Relaxed structures: Ir(001) on Li2O(111) (antifluorite structure)

The metal film is strained to fit the substrate, and the learned potential PET-MAD placed it. DFT then relaxed the substrate's upper half and the film's two nearest planes, with the rest of the film rigid.

The interface (24 Ir, 40 Li and 20 O atoms), relaxed in r2SCAN+rVV10:
84
Lattice="4.8386 2.7936 0 -6.4515 5.5872 0 0 0 28.1862" pbc="T T F"
Li -0.005 1.859 5.5
Li 3.221 1.859 5.5
Li -4.843 4.652 5.5
Li -1.618 4.652 5.5
Li 1.608 4.652 5.5
O -3.229 3.721 6.133
O -0.004 3.721 6.133
O 3.222 3.721 6.133
O -4.842 6.515 6.133
O -1.616 6.515 6.133
Li -1.617 2.791 6.797
Li 1.608 2.791 6.797
Li 4.834 2.791 6.797
Li -3.23 5.585 6.797
Li -0.005 5.585 6.797
Li -3.226 3.723 8.118
Li 0 3.723 8.118
Li 3.226 3.723 8.118
Li -4.839 6.516 8.118
Li -1.613 6.516 8.118
O 0.002 0 8.782
O -1.611 2.794 8.782
O 1.615 2.794 8.782
O -3.224 5.588 8.782
O 0.002 5.588 8.782
Li 0 1.862 9.442
Li 3.226 1.862 9.442
Li -4.839 4.656 9.442
Li -1.613 4.656 9.442
Li 1.613 4.656 9.442
Li -1.639 2.779 10.748
Li -3.251 5.571 10.748
Li 0.033 5.606 10.747
Li -0.003 0.009 10.76
Li 1.62 2.786 10.76
O -0.012 1.896 11.431
O -4.866 4.643 11.431
O 1.588 4.638 11.431
O -1.595 4.666 11.421
O -3.203 7.422 11.431
Li -0.05 3.742 11.967
Li -1.622 6.466 11.967
Li 1.604 0.936 12.075
Li 3.226 3.714 12.075
Li -3.164 3.76 12.111
Li -4.817 4.647 13.415
Li 1.616 4.678 13.415
Li -0.001 1.817 13.464
Li 3.185 1.883 13.463
Li -1.617 4.653 13.88
O 1.583 0.934 13.96
O -3.243 3.714 13.97
O 3.214 3.697 13.96
O -0.064 3.739 14.606
O -1.632 6.455 14.606
Li -1.673 2.588 14.844
Li -3.433 5.638 14.846
Li 0.07 0.04 14.886
Li 1.683 2.834 14.889
Li 0.24 5.725 15.025
Ir -0.272 3.782 16.815
Ir -1.697 6.254 16.814
Ir 1.025 1.475 17.073
Ir -2.766 2.441 17.115
Ir 3.407 2.944 17.073
Ir -4.108 4.763 17.116
Ir -0.848 2.016 18.835
Ir 1.512 3.374 18.849
Ir -2.146 4.348 18.77
Ir 0.133 5.661 18.808
Ir -3.517 6.638 18.833
Ir -5.998 5.205 18.852
Ir 1.009 1.512 20.747
Ir -2.755 2.443 20.747
Ir 3.428 2.909 20.747
Ir -0.336 3.84 20.747
Ir -4.099 4.771 20.747
Ir -1.68 6.168 20.747
Ir -0.873 1.978 22.664
Ir 1.546 3.375 22.664
Ir -2.217 4.306 22.664
Ir -5.981 5.237 22.664
Ir 0.202 5.703 22.664
Ir -3.561 6.634 22.664

The substrate's slab alone (40 Li and 20 O atoms), relaxed in r2SCAN+rVV10:
60
Lattice="4.8386 2.7936 0 -6.4515 5.5872 0 0 0 28.1862" pbc="T T F"
Li -0.005 1.859 5.5
Li 3.221 1.859 5.5
Li -4.843 4.652 5.5
Li -1.618 4.652 5.5
Li 1.608 4.652 5.5
O -3.229 3.721 6.133
O -0.004 3.721 6.133
O 3.222 3.721 6.133
O -4.842 6.515 6.133
O -1.616 6.515 6.133
Li -1.617 2.791 6.797
Li 1.608 2.791 6.797
Li 4.834 2.791 6.797
Li -3.23 5.585 6.797
Li -0.005 5.585 6.797
Li -3.226 3.723 8.118
Li 0 3.723 8.118
Li 3.226 3.723 8.118
Li -4.839 6.516 8.118
Li -1.613 6.516 8.118
O 0.002 0 8.782
O -1.611 2.794 8.782
O 1.615 2.794 8.782
O -3.224 5.588 8.782
O 0.002 5.588 8.782
Li 0 1.862 9.442
Li 3.226 1.862 9.442
Li -4.839 4.656 9.442
Li -1.613 4.656 9.442
Li 1.613 4.656 9.442
Li 0 0 10.759
Li -1.613 2.794 10.759
Li 1.613 2.794 10.759
Li -3.226 5.587 10.759
Li 0 5.587 10.759
O 0.002 1.863 11.419
O -4.836 4.656 11.419
O -1.611 4.656 11.419
O 1.615 4.656 11.419
O -3.224 7.45 11.419
Li 1.614 0.934 12.083
Li -3.225 3.727 12.083
Li 0.001 3.727 12.083
Li 3.227 3.727 12.083
Li -1.612 6.521 12.083
Li -0.002 1.865 13.407
Li 3.223 1.865 13.407
Li -4.841 4.658 13.407
Li -1.615 4.658 13.407
Li 1.611 4.658 13.407
O 1.613 0.936 14.068
O -3.226 3.729 14.068
O 0 3.729 14.068
O 3.226 3.729 14.068
O -1.613 6.523 14.068
Li 0 0.003 14.705
Li -1.613 2.797 14.705
Li 1.613 2.797 14.705
Li -3.226 5.59 14.705
Li 0 5.59 14.705

The strained film alone (24 Ir atoms), relaxed in r2SCAN+rVV10:
24
Lattice="4.8386 2.7936 0 -6.4515 5.5872 0 0 0 28.1862" pbc="T T F"
Ir 1.167 1.62 16.886
Ir -2.597 2.552 16.886
Ir 3.586 3.017 16.886
Ir -0.178 3.948 16.886
Ir -3.941 4.88 16.886
Ir -1.522 6.276 16.886
Ir -0.714 2.086 18.687
Ir 1.705 3.483 18.687
Ir -2.058 4.414 18.687
Ir -5.822 5.346 18.687
Ir 0.361 5.811 18.687
Ir -3.402 6.742 18.687
Ir 1.168 1.621 20.607
Ir -2.596 2.553 20.607
Ir 3.587 3.018 20.607
Ir -0.177 3.949 20.607
Ir -3.94 4.881 20.607
Ir -1.521 6.277 20.607
Ir -0.714 2.087 22.524
Ir 1.705 3.484 22.524
Ir -2.058 4.415 22.524
Ir -5.822 5.346 22.524
Ir 0.361 5.812 22.524
Ir -3.402 6.743 22.524
